Relaxed structures from a DFT study of these cases:
- an O vacancy near the interface of amorphous Al2O3 on amorphous InGaZnO4
- an O vacancy with added H near the interface of amorphous Al2O3 on amorphous InGaZnO4

They can include metastable forms and reference structures, such as a clean host or a free molecule. Learned potentials proposed many of the starting structures, and made any amorphous part.

A periodic cell (Al52Ga20HIn20O157Zn20, charge +1), relaxed in r2SCAN:
270
Lattice="11 0 0 0 11 0 0 0 25.6374" pbc="T T T"
O 0.128 9.968 0.2
O 7.427 9.305 0.294
In 2.496 3.926 0.407
Zn 6.847 0.155 0.533
Zn 3.536 0.603 0.649
Ga 7.952 3.682 0.605
In 10.793 6.099 1.089
In 3.164 7.699 1.12
O 1.127 7.803 1.129
In 9.302 9.037 1.118
O 6.134 3.129 1.212
O 8.82 5.276 1.194
O 3.73 5.558 1.355
O 3.103 2.277 1.611
Zn 10.926 2.902 1.613
Ga 5.739 6.677 1.617
O 3.245 9.846 1.579
O 0.409 0.952 1.744
O 9.053 2.618 1.701
Zn 1.357 9.957 1.77
O 5.746 0.217 2.227
O 0.889 4.492 2.153
H 3.555 5.399 2.302
Ga 5.941 1.996 2.57
O 9.684 7.477 2.619
O 8.864 10.492 2.62
O 4.477 7.681 2.829
Zn 8.546 5.796 3.089
O 6.47 5.868 3.142
Ga 10.416 0.301 3.168
Ga 2.966 2.035 3.413
In 4.42 9.908 3.373
O 0.489 9.74 3.53
Zn 8.892 2.808 3.615
O 1.303 6.767 3.654
O 7.233 1.913 3.891
O 4.733 2.65 3.859
Ga 1.405 4.899 3.907
Ga 10.913 7.954 3.947
O 3.02 0.348 4.084
Zn 5.241 4.618 4.079
O 1.75 3.021 4.33
O 9.408 4.499 4.324
O 3.37 5.15 4.34
Zn 3.134 7.084 4.294
O 6.161 9.375 4.381
In 7.608 10.847 4.367
O 10.162 1.442 4.577
In 6.255 7.392 4.703
Zn 1.78 10.129 4.99
O 3.223 8.815 5.051
O 8.109 6.858 5.308
Ga 5.795 2.305 5.523
Zn 0.171 2.912 5.601
O 6.342 4.097 5.601
O 0.969 4.909 5.8
O 10.823 8.051 5.754
O 8.957 10.088 5.771
O 6.645 0.793 6.046
In 8.485 4.893 6.129
In 2.86 3.96 6.24
O 5.01 6.723 6.2
O 4.162 2.241 6.515
Zn 0.455 6.488 6.747
O 1.027 10.693 6.706
In 9.958 0.553 6.842
In 8.912 8.213 6.799
O 9.707 2.711 7.035
In 3.93 8.283 7.009
Zn 2.772 0.872 7.077
O 1.499 2.516 7.118
O 4.211 10.351 7.371
Zn 5.704 5.319 7.47
O 9.652 6.181 7.512
O 1.891 7.64 7.61
O 7.079 8.743 7.828
In 6.442 10.783 7.808
O 3.993 4.448 7.924
O 7.484 4.487 7.915
Ga 0.927 9.235 7.867
O 8.461 0.422 8.379
Ga 4.382 2.696 8.507
O 10.219 8.913 8.497
O 6.052 1.895 8.625
In 8.067 2.571 8.577
In 0.282 3.098 8.744
O 3.319 1.169 9.079
Zn 8.671 5.514 9.122
O 4.235 8.304 9.127
O 10.939 1.033 9.181
O 5.905 6.082 9.329
Ga 3.892 10.197 9.277
O 1.977 9.739 9.362
Zn 2.288 7.576 9.626
O 9.514 3.798 9.687
In 6.341 8.112 9.694
O 5.69 10.418 9.899
Zn 1.607 0.554 9.973
O 1.683 3.913 10.014
Ga 10.027 7.934 10.102
O 8.354 7.081 10.243
In 9.406 0.207 10.364
O 4.521 3.402 10.363
Ga 4.716 5.26 10.425
O 0.514 6.937 10.402
Zn 6.008 1.38 10.561
O 7.936 1.721 10.647
O 3.203 6.36 10.808
Ga 2.866 2.999 11.176
O 9.747 9.37 11.264
O 2.129 1.385 11.595
In 1.206 5.325 11.631
In 9.168 2.999 11.733
O 3.413 9.344 11.796
Zn 7.526 6.36 12.008
Ga 4.23 7.495 11.992
O 5.921 8.446 11.98
O 5.431 5.907 12.085
O 10.111 0.99 12.312
O 5.176 1.223 12.261
O 10.995 3.636 12.309
Zn 5.044 10.315 12.327
O 8.127 4.63 12.447
O 2.813 4.17 12.573
Ga 0.866 1.248 12.902
Ga 9.795 8.968 13.075
O 8.306 7.795 13.248
Ga 2.277 9.121 13.268
O 0.523 8.29 13.396
Zn 4.341 4.838 13.453
O 3.216 7.363 13.492
O 0.516 5.622 13.633
Ga 5.966 1.992 13.687
O 7.84 2.174 13.73
Ga 6.685 8.457 13.806
O 1.489 10.758 13.812
O 5.885 3.795 14.007
Al 0.02 3.994 14.104
Al 7.719 4.091 14.076
O 6.248 10.213 14.068
O 0.654 2.308 14.364
O 9.494 10.025 14.547
Al 0.605 7.003 14.631
In 9.322 1.127 14.836
O 9.376 3.821 14.876
O 7.417 5.615 15.037
O 3.063 9.252 15.075
O 5.688 7.627 15.225
O 4.091 5.698 15.317
Al 3.596 7.524 15.306
O 5.324 1.46 15.379
O 10.168 7.283 15.601
Al 1.88 10.46 15.563
O 3.018 3.38 15.747
O 1.936 6.777 15.719
Al 6.171 10.937 15.683
Al 5.782 5.73 15.833
O 0.647 4.248 15.966
Al 2.417 5.043 16.036
Al 8.61 6.522 16.037
Al 9.778 9.027 16.036
Al 1.337 2.501 16.066
O 7.817 0.321 16.234
O 2.189 0.992 16.275
O 8.13 8.288 16.306
O 0.421 9.707 16.332
Al 4.555 2.774 16.377
O 10.465 1.891 16.556
Al 9.739 3.592 16.697
O 5.69 4.13 16.766
O 5.487 9.764 16.795
Al 6.473 8.239 16.931
O 8.016 2.84 17.242
O 8.891 5.179 17.191
O 3.908 7.67 17.269
O 6.618 6.412 17.367
Al 7.226 4.363 17.623
O 2.684 10.18 17.704
Al 7.853 1.181 17.783
O 2.463 5.209 17.807
Al 4.133 9.316 17.83
O 4.229 1.952 17.891
O 1.494 2.597 18.026
Al 0.937 9.603 18.044
Al 2.578 1.057 18.115
Al 2.669 6.876 18.301
O 10.282 3.544 18.502
O 1.311 7.959 18.515
O 10.129 9.114 18.519
O 6.425 0.57 18.626
Al 10.832 1.805 18.631
Al 1.144 4.307 18.666
O 6.714 8.522 18.703
O 0.815 0.217 18.812
O 9.262 0.844 18.779
O 0.104 5.748 18.948
Al 7.167 6.809 19.149
Al 9.425 5.057 19.244
O 7.428 4.757 19.335
O 8.907 6.843 19.33
Al 10.655 7.457 19.265
Al 5.044 1.553 19.438
O 4.502 9.354 19.62
Al 9.423 10.311 19.637
Al 6.327 9.995 19.761
O 3.261 0.92 19.865
O 3.391 6.756 19.916
O 1.94 4.224 20.319
O 5.875 6.405 20.308
O 0.429 1.938 20.432
O 5.861 2.848 20.445
O 7.932 10.181 20.492
Al 0.942 0.205 20.695
Al 4.779 7.78 20.715
O 5.49 0.372 20.836
Al 6.098 4.656 20.774
O 2.051 9.745 20.856
Al 3.717 10.52 20.91
O 9.721 4.692 20.972
O 0.047 7.504 20.993
Al 2.91 5.515 21.073
O 10.404 10.379 21.054
Al 1.318 3.002 21.457
O 6.133 8.771 21.458
Al 6.506 1.649 21.8
O 4.347 4.7 21.775
Al 0.016 5.784 21.817
Al 1.598 8.173 21.769
O 1.768 6.316 22.139
O 3.594 8.121 22.057
Al 7.522 9.617 22.114
O 8.151 2.315 22.193
O 7.124 4.919 22.252
Al 8.758 4.138 22.36
O 0.969 0.467 22.506
O 2.692 2.428 22.492
O 0.554 4.045 22.609
O 3.806 10.886 22.737
Al 10.54 10.266 22.838
Al 4.102 3.374 22.939
O 6.88 0.068 22.965
O 8.984 9.083 22.974
O 5.528 2.361 23.108
O 9.816 5.962 23.122
Al 2.429 0.834 23.294
O 0.671 8.872 23.263
Al 9.228 7.468 23.733
Al 4.062 7.958 23.712
Al 5.28 10.857 23.732
Al 8.696 1.782 23.839
Al 6.57 5.654 23.791
O 9.336 3.496 24.019
O 9.974 0.561 24.116
O 5.157 6.661 24.145
O 7.585 7.072 24.222
Al 0.032 3.974 24.256
O 5.244 9.178 24.352
O 4.047 3.535 24.706
O 6.775 4.29 24.844
O 2.672 8.068 24.771
O 2.085 0.548 24.965
Al 5.769 2.699 24.997
Al 0.858 8.448 25.004
Al 6.415 8.056 25.119
O 5.128 0.863 25.192
O 7.525 1.789 25.164
O 0.939 5.173 25.194
O 10.138 7.679 25.244
O 0.538 2.62 25.332
Al 0.355 0.782 25.436

A periodic cell (Al52Ga20HIn20O157Zn20, charge +1), relaxed in r2SCAN:
270
Lattice="11 0 0 0 11 0 0 0 25.6374" pbc="T T T"
O 0.116 9.955 0.181
O 7.439 9.293 0.29
H 8.39 5.967 0.429
Zn 6.814 0.121 0.549
Ga 7.96 3.519 0.508
In 2.705 4.142 0.526
Zn 3.518 0.644 0.647
O 8.797 5.319 1.034
In 3.222 7.73 1.114
O 1.178 7.859 1.134
In 9.319 9.06 1.098
O 6.135 3.086 1.177
In 10.947 6.134 1.167
O 3.841 5.719 1.346
Ga 5.598 6.527 1.548
O 3.088 2.324 1.611
Zn 0.071 2.873 1.582
O 3.264 9.864 1.583
O 0.413 0.917 1.741
O 9.153 2.776 1.691
Zn 1.372 9.975 1.767
O 5.745 0.222 2.239
O 0.912 4.505 2.188
Ga 5.931 2.005 2.575
O 9.706 7.446 2.575
O 8.856 10.495 2.612
O 4.563 7.746 2.92
O 6.456 5.82 3.077
Ga 10.408 0.302 3.174
Zn 8.483 5.939 3.203
Ga 2.959 2.057 3.419
In 4.416 9.937 3.404
O 0.476 9.737 3.521
Zn 8.912 2.845 3.6
O 1.28 6.759 3.625
O 7.255 1.942 3.85
O 4.727 2.664 3.858
Ga 1.443 4.9 3.946
Ga 10.915 7.96 3.941
Zn 5.156 4.658 4.026
O 2.998 0.368 4.083
Zn 3.125 7.092 4.212
O 1.735 3.022 4.337
O 9.361 4.559 4.287
In 7.601 10.898 4.378
O 3.336 5.171 4.507
O 6.122 9.47 4.517
O 10.152 1.47 4.553
In 6.167 7.438 4.589
O 3.167 8.813 5.042
Zn 1.757 10.148 4.991
O 8.057 6.907 5.18
Ga 5.78 2.369 5.538
Zn 0.175 2.899 5.619
O 6.304 4.158 5.558
O 10.782 8.047 5.736
O 0.914 4.896 5.822
O 8.957 10.114 5.757
O 6.71 0.91 6.078
In 8.402 4.936 6.08
O 5.058 6.775 6.203
In 2.84 4.005 6.315
O 4.161 2.283 6.537
Zn 0.4 6.49 6.743
O 1.011 10.701 6.71
In 8.864 8.23 6.755
In 9.949 0.544 6.875
In 3.913 8.294 6.975
Zn 2.775 0.89 7.077
O 1.505 2.521 7.141
O 9.719 2.685 7.051
O 4.209 10.369 7.347
Zn 5.687 5.359 7.455
O 9.559 6.214 7.46
O 1.864 7.633 7.593
O 7.074 8.767 7.817
In 6.431 10.8 7.781
O 7.455 4.47 7.88
Ga 0.914 9.232 7.861
O 4.001 4.473 7.985
O 8.45 0.414 8.399
Ga 4.383 2.703 8.533
O 10.203 8.912 8.475
O 6.044 1.893 8.648
In 8.056 2.567 8.562
In 0.262 3.096 8.757
O 3.318 1.165 9.081
Zn 8.613 5.525 9.092
O 4.223 8.306 9.095
O 10.928 1.035 9.214
O 5.922 6.09 9.329
O 1.973 9.738 9.348
Ga 3.889 10.199 9.255
Zn 2.281 7.574 9.603
O 9.484 3.82 9.671
In 6.329 8.131 9.677
O 5.685 10.408 9.885
Zn 1.608 0.547 9.974
O 1.673 3.918 10.01
Ga 10.014 7.941 10.083
O 8.342 7.092 10.23
In 9.391 0.212 10.389
O 4.512 3.402 10.384
Ga 4.703 5.263 10.397
O 0.501 6.94 10.382
Zn 6.009 1.363 10.569
O 7.933 1.728 10.654
O 3.195 6.366 10.791
Ga 2.849 3.006 11.183
O 9.753 9.371 11.263
O 2.115 1.388 11.595
In 1.196 5.338 11.622
In 9.154 3.021 11.722
O 3.402 9.339 11.794
Zn 7.505 6.363 11.986
Ga 4.222 7.491 11.984
O 5.912 8.445 11.976
O 5.417 5.906 12.068
O 5.165 1.215 12.262
O 10.98 3.649 12.293
Zn 5.028 10.308 12.334
O 10.09 0.998 12.362
O 8.106 4.638 12.444
O 2.794 4.182 12.573
Ga 0.863 1.242 12.91
Ga 9.79 8.953 13.072
O 8.299 7.786 13.238
Ga 2.271 9.113 13.267
Zn 4.332 4.845 13.441
O 0.521 8.282 13.395
O 3.213 7.355 13.489
O 0.52 5.621 13.632
Ga 5.948 1.998 13.685
O 7.819 2.18 13.73
Ga 6.679 8.45 13.799
O 1.484 10.751 13.813
O 5.87 3.801 14.009
Al 0.023 3.994 14.092
Al 7.711 4.089 14.072
O 6.241 10.206 14.064
O 0.7 2.335 14.347
O 9.489 10.01 14.544
Al 0.605 6.999 14.634
In 9.307 1.114 14.805
O 9.378 3.818 14.859
O 7.415 5.608 15.039
O 3.061 9.246 15.073
O 5.686 7.62 15.222
O 4.087 5.694 15.317
Al 3.595 7.517 15.302
O 5.315 1.456 15.376
O 10.166 7.276 15.6
Al 1.878 10.454 15.562
O 1.934 6.774 15.723
Al 6.165 10.932 15.676
O 3.017 3.377 15.752
Al 5.779 5.721 15.83
O 0.642 4.245 15.976
Al 2.415 5.038 16.036
Al 8.608 6.515 16.035
Al 9.777 9.02 16.034
Al 1.34 2.497 16.057
O 7.813 0.314 16.221
O 2.19 0.986 16.273
O 8.129 8.28 16.305
O 0.421 9.699 16.33
Al 4.553 2.77 16.376
O 10.464 1.88 16.526
Al 9.746 3.584 16.681
O 5.689 4.123 16.768
O 5.486 9.759 16.792
Al 6.471 8.233 16.925
O 8.018 2.832 17.23
O 8.891 5.169 17.186
O 3.91 7.664 17.268
O 6.617 6.406 17.365
Al 7.229 4.353 17.615
O 2.683 10.174 17.703
Al 7.856 1.173 17.769
O 2.468 5.199 17.809
Al 4.132 9.31 17.826
O 4.229 1.946 17.89
O 1.491 2.585 18.026
Al 0.937 9.595 18.041
Al 2.579 1.051 18.112
Al 2.67 6.869 18.297
O 10.28 3.529 18.493
O 1.314 7.952 18.514
O 10.128 9.101 18.512
O 6.429 0.565 18.621
Al 10.832 1.796 18.63
Al 1.14 4.299 18.655
O 6.717 8.518 18.699
O 0.812 0.207 18.813
O 9.263 0.832 18.768
O 0.1 5.74 18.92
Al 7.17 6.803 19.142
Al 9.427 5.046 19.233
O 7.432 4.746 19.33
O 8.908 6.833 19.33
Al 10.657 7.445 19.256
Al 5.047 1.545 19.434
O 4.506 9.347 19.616
Al 9.42 10.299 19.627
Al 6.329 9.992 19.751
O 3.265 0.911 19.863
O 3.39 6.747 19.914
O 1.921 4.222 20.322
O 5.878 6.396 20.301
O 0.424 1.926 20.437
O 5.867 2.839 20.441
O 7.932 10.171 20.49
Al 0.939 0.193 20.694
Al 4.782 7.771 20.707
O 5.496 0.364 20.832
Al 6.11 4.648 20.764
O 2.05 9.738 20.852
Al 3.717 10.509 20.906
O 9.743 4.678 20.959
O 0.06 7.484 20.983
O 10.4 10.359 21.047
Al 2.91 5.504 21.068
Al 1.305 2.997 21.461
O 6.131 8.759 21.463
Al 6.513 1.645 21.791
O 4.348 4.685 21.764
Al 0.024 5.773 21.814
Al 1.606 8.159 21.761
O 3.592 8.122 22.043
O 1.775 6.303 22.147
Al 7.517 9.608 22.11
O 8.157 2.322 22.187
O 7.141 4.922 22.241
Al 8.787 4.159 22.368
O 0.968 0.445 22.506
O 2.684 2.416 22.491
O 0.546 4.035 22.628
O 3.812 10.877 22.736
Al 10.534 10.239 22.825
Al 4.095 3.365 22.929
O 6.89 0.068 22.962
O 8.962 9.042 22.978
O 5.525 2.349 23.099
O 9.791 5.949 23.096
Al 2.428 0.82 23.293
O 0.657 8.847 23.252
Al 4.076 7.963 23.694
Al 5.287 10.843 23.726
Al 8.714 1.763 23.808
Al 6.577 5.635 23.777
Al 9.241 7.449 23.75
O 9.34 3.492 24.037
O 9.955 0.516 24.084
O 5.191 6.667 24.072
Al 0.071 3.923 24.291
O 7.636 6.987 24.364
O 5.268 9.166 24.354
O 4.061 3.532 24.697
O 2.686 8.085 24.749
O 6.776 4.267 24.831
O 2.086 0.503 24.959
Al 5.74 2.683 24.976
Al 0.886 8.453 24.992
O 5.135 0.853 25.188
O 7.56 1.771 25.164
O 0.977 5.124 25.244
Al 6.405 8.024 25.163
O 0.483 2.542 25.305
O 10.174 7.635 25.259
Al 0.347 0.751 25.406

A periodic cell (Al52Ga20HIn20O157Zn20, charge +1), relaxed in r2SCAN:
270
Lattice="11 0 0 0 11 0 0 0 25.6374" pbc="T T T"
O 0.1 9.945 0.206
O 7.423 9.288 0.285
Zn 6.859 0.142 0.512
In 2.666 4.116 0.508
Ga 8.023 3.682 0.568
Zn 3.487 0.672 0.66
In 10.782 6.063 1.088
In 9.3 9.008 1.139
O 6.18 3.159 1.242
O 8.811 5.291 1.16
In 3.058 7.572 1.247
O 1.053 7.803 1.157
O 3.86 5.647 1.327
O 3.297 9.794 1.475
O 3.11 2.338 1.6
Zn 0.037 2.877 1.605
Ga 5.592 6.513 1.564
O 9.134 2.627 1.653
O 0.45 0.914 1.75
Zn 1.405 9.981 1.757
O 5.726 0.234 2.167
O 0.93 4.506 2.157
Ga 5.963 1.992 2.578
O 9.681 7.452 2.623
O 8.871 10.484 2.622
O 4.517 7.707 2.9
O 6.441 5.817 3.104
Zn 8.495 5.798 3.061
Ga 10.433 0.281 3.17
In 4.441 9.898 3.328
Ga 2.971 2.043 3.405
O 0.51 9.721 3.509
Zn 8.923 2.803 3.565
O 1.361 6.773 3.644
O 7.263 1.907 3.869
O 4.738 2.627 3.859
Ga 1.473 4.899 3.91
Ga 10.943 7.933 3.925
O 2.994 0.317 3.966
Zn 5.175 4.621 4.026
O 1.746 3.006 4.32
O 9.357 4.505 4.294
Zn 3.181 7.069 4.336
O 6.165 9.434 4.407
In 7.638 10.871 4.399
O 3.358 5.136 4.507
O 10.165 1.442 4.557
In 6.216 7.414 4.593
Zn 1.791 10.134 4.977
O 3.225 8.83 5.063
O 8.063 6.89 5.265
Ga 5.784 2.33 5.54
Zn 0.16 2.911 5.591
O 6.298 4.123 5.58
O 10.818 8.039 5.73
O 0.924 4.884 5.788
O 8.978 10.1 5.792
O 6.692 0.857 6.078
In 8.421 4.927 6.077
O 5.05 6.768 6.185
In 2.841 3.972 6.293
O 4.154 2.245 6.534
Zn 0.431 6.474 6.724
O 1.043 10.687 6.704
In 8.894 8.21 6.77
In 9.976 0.539 6.887
In 3.952 8.3 7.001
Zn 2.767 0.873 7.104
O 1.496 2.509 7.13
O 9.727 2.674 7.056
Zn 5.693 5.332 7.431
O 4.232 10.367 7.385
O 9.612 6.192 7.477
O 1.896 7.618 7.594
O 7.089 8.765 7.838
Ga 0.934 9.211 7.845
In 6.444 10.796 7.814
O 7.475 4.474 7.883
O 4.001 4.455 7.965
O 8.46 0.415 8.411
Ga 4.385 2.693 8.52
O 10.226 8.905 8.479
O 6.053 1.895 8.642
In 8.068 2.569 8.561
In 0.271 3.092 8.749
O 3.318 1.167 9.096
Zn 8.645 5.521 9.088
O 4.242 8.302 9.124
O 10.933 1.03 9.219
O 5.92 6.077 9.312
O 1.982 9.726 9.347
Ga 3.897 10.193 9.286
Zn 2.288 7.562 9.604
O 9.5 3.813 9.679
In 6.346 8.109 9.682
O 5.685 10.421 9.929
Zn 1.608 0.53 9.979
O 1.678 3.911 10.012
Ga 10.028 7.94 10.088
O 8.356 7.083 10.236
In 9.39 0.214 10.395
O 4.523 3.394 10.378
Ga 4.712 5.256 10.391
O 0.512 6.939 10.398
Zn 6.005 1.399 10.573
O 7.935 1.735 10.661
O 3.201 6.355 10.795
Ga 2.86 2.996 11.175
O 9.757 9.371 11.269
O 2.114 1.384 11.596
In 1.206 5.328 11.623
In 9.162 3.026 11.722
O 3.416 9.338 11.788
Zn 7.518 6.363 11.99
Ga 4.23 7.488 11.979
O 5.925 8.434 11.979
O 5.425 5.901 12.063
O 5.165 1.223 12.267
O 10.989 3.64 12.305
Zn 5.063 10.31 12.288
O 10.086 0.997 12.378
O 8.116 4.639 12.455
O 2.804 4.169 12.572
Ga 0.863 1.253 12.909
Ga 9.799 8.954 13.079
O 8.308 7.786 13.25
Ga 2.286 9.119 13.262
Zn 4.337 4.845 13.437
O 0.532 8.286 13.398
O 3.226 7.362 13.49
O 0.533 5.618 13.637
Ga 5.95 2.001 13.689
O 7.82 2.184 13.743
Ga 6.685 8.452 13.799
O 1.49 10.755 13.806
O 5.872 3.804 14.02
Al 0.028 3.994 14.1
Al 7.715 4.088 14.08
O 6.251 10.207 14.061
O 0.694 2.33 14.36
Al 0.615 7.001 14.633
O 9.5 10.008 14.556
In 9.315 1.113 14.8
O 9.384 3.823 14.869
O 7.42 5.608 15.049
O 3.065 9.251 15.078
O 5.692 7.625 15.228
O 4.091 5.699 15.32
Al 3.599 7.522 15.305
O 5.317 1.456 15.379
Al 1.878 10.46 15.548
O 10.178 7.277 15.603
O 1.941 6.778 15.727
Al 6.167 10.931 15.671
O 3.019 3.381 15.757
Al 5.782 5.726 15.832
O 0.647 4.247 15.987
Al 2.422 5.045 16.045
Al 8.62 6.518 16.032
Al 9.789 9.02 16.047
Al 1.346 2.499 16.065
O 7.813 0.319 16.222
O 2.191 0.983 16.279
O 8.139 8.279 16.318
O 0.437 9.698 16.334
Al 4.56 2.777 16.372
O 10.464 1.88 16.543
Al 9.75 3.588 16.686
O 5.691 4.129 16.772
O 5.493 9.764 16.799
Al 6.477 8.235 16.928
O 8.019 2.841 17.242
O 8.897 5.177 17.193
O 3.915 7.667 17.284
O 6.614 6.411 17.374
Al 7.231 4.366 17.615
O 2.701 10.183 17.731
Al 7.857 1.179 17.765
O 2.477 5.205 17.821
Al 4.144 9.311 17.84
O 4.233 1.955 17.887
O 1.498 2.588 18.03
Al 0.954 9.599 18.043
Al 2.585 1.054 18.113
Al 2.682 6.872 18.319
O 10.286 3.536 18.496
O 1.327 7.96 18.531
O 10.133 9.103 18.502
O 6.431 0.571 18.629
Al 10.83 1.796 18.62
Al 1.142 4.301 18.657
O 6.713 8.525 18.707
O 0.814 0.21 18.815
O 9.257 0.831 18.775
O 0.106 5.749 18.918
Al 7.171 6.812 19.146
Al 9.432 5.058 19.228
O 7.431 4.767 19.329
O 8.912 6.846 19.331
Al 10.664 7.451 19.258
Al 5.046 1.551 19.425
O 4.512 9.352 19.643
Al 9.414 10.29 19.624
Al 6.328 10 19.751
O 3.287 0.924 19.865
O 3.396 6.75 19.946
O 1.918 4.221 20.33
O 5.882 6.414 20.319
O 0.417 1.927 20.43
O 5.901 2.853 20.413
O 7.926 10.157 20.492
Al 0.914 0.194 20.695
O 5.518 0.379 20.845
Al 6.128 4.666 20.756
Al 4.781 7.78 20.752
O 2.044 9.753 20.86
Al 3.706 10.519 20.91
O 9.742 4.689 20.95
O 0.063 7.487 20.988
O 10.389 10.35 21.046
Al 2.911 5.492 21.084
Al 1.285 2.998 21.463
O 6.115 8.76 21.527
Al 6.602 1.681 21.69
O 4.356 4.652 21.771
Al 0.019 5.779 21.813
Al 1.593 8.172 21.774
O 3.57 8.137 22.083
Al 7.52 9.604 22.125
O 8.18 2.362 22.197
O 7.129 4.914 22.246
O 1.773 6.3 22.159
Al 8.812 4.22 22.4
O 0.927 0.461 22.502
O 2.654 2.421 22.516
O 0.514 4.032 22.623
O 3.786 10.904 22.734
Al 10.515 10.242 22.838
Al 4.099 3.325 22.929
O 6.945 0.08 22.959
O 5.468 2.168 23.034
O 8.981 9.056 22.965
O 9.745 5.948 23.068
Al 2.378 0.813 23.301
O 0.67 8.866 23.265
Al 5.298 0.329 23.55
Al 9.202 7.452 23.736
Al 3.97 7.898 23.742
Al 8.698 1.788 23.839
Al 6.561 5.656 23.77
O 9.94 0.532 24.108
O 9.339 3.509 24.071
O 5.165 6.691 24.076
O 7.567 7.062 24.245
Al 0.079 3.896 24.296
O 5.092 9.199 24.564
O 4.107 3.523 24.685
O 6.768 4.284 24.82
O 2.625 8.008 24.828
O 2.066 0.481 24.964
Al 0.835 8.433 25.017
O 7.502 1.794 25.149
Al 5.776 2.744 25.102
O 5.106 0.905 25.21
O 0.973 5.125 25.209
O 10.132 7.645 25.225
Al 6.41 7.966 25.243
O 0.514 2.537 25.32
H 4.585 9.576 25.31
Al 0.328 0.742 25.44
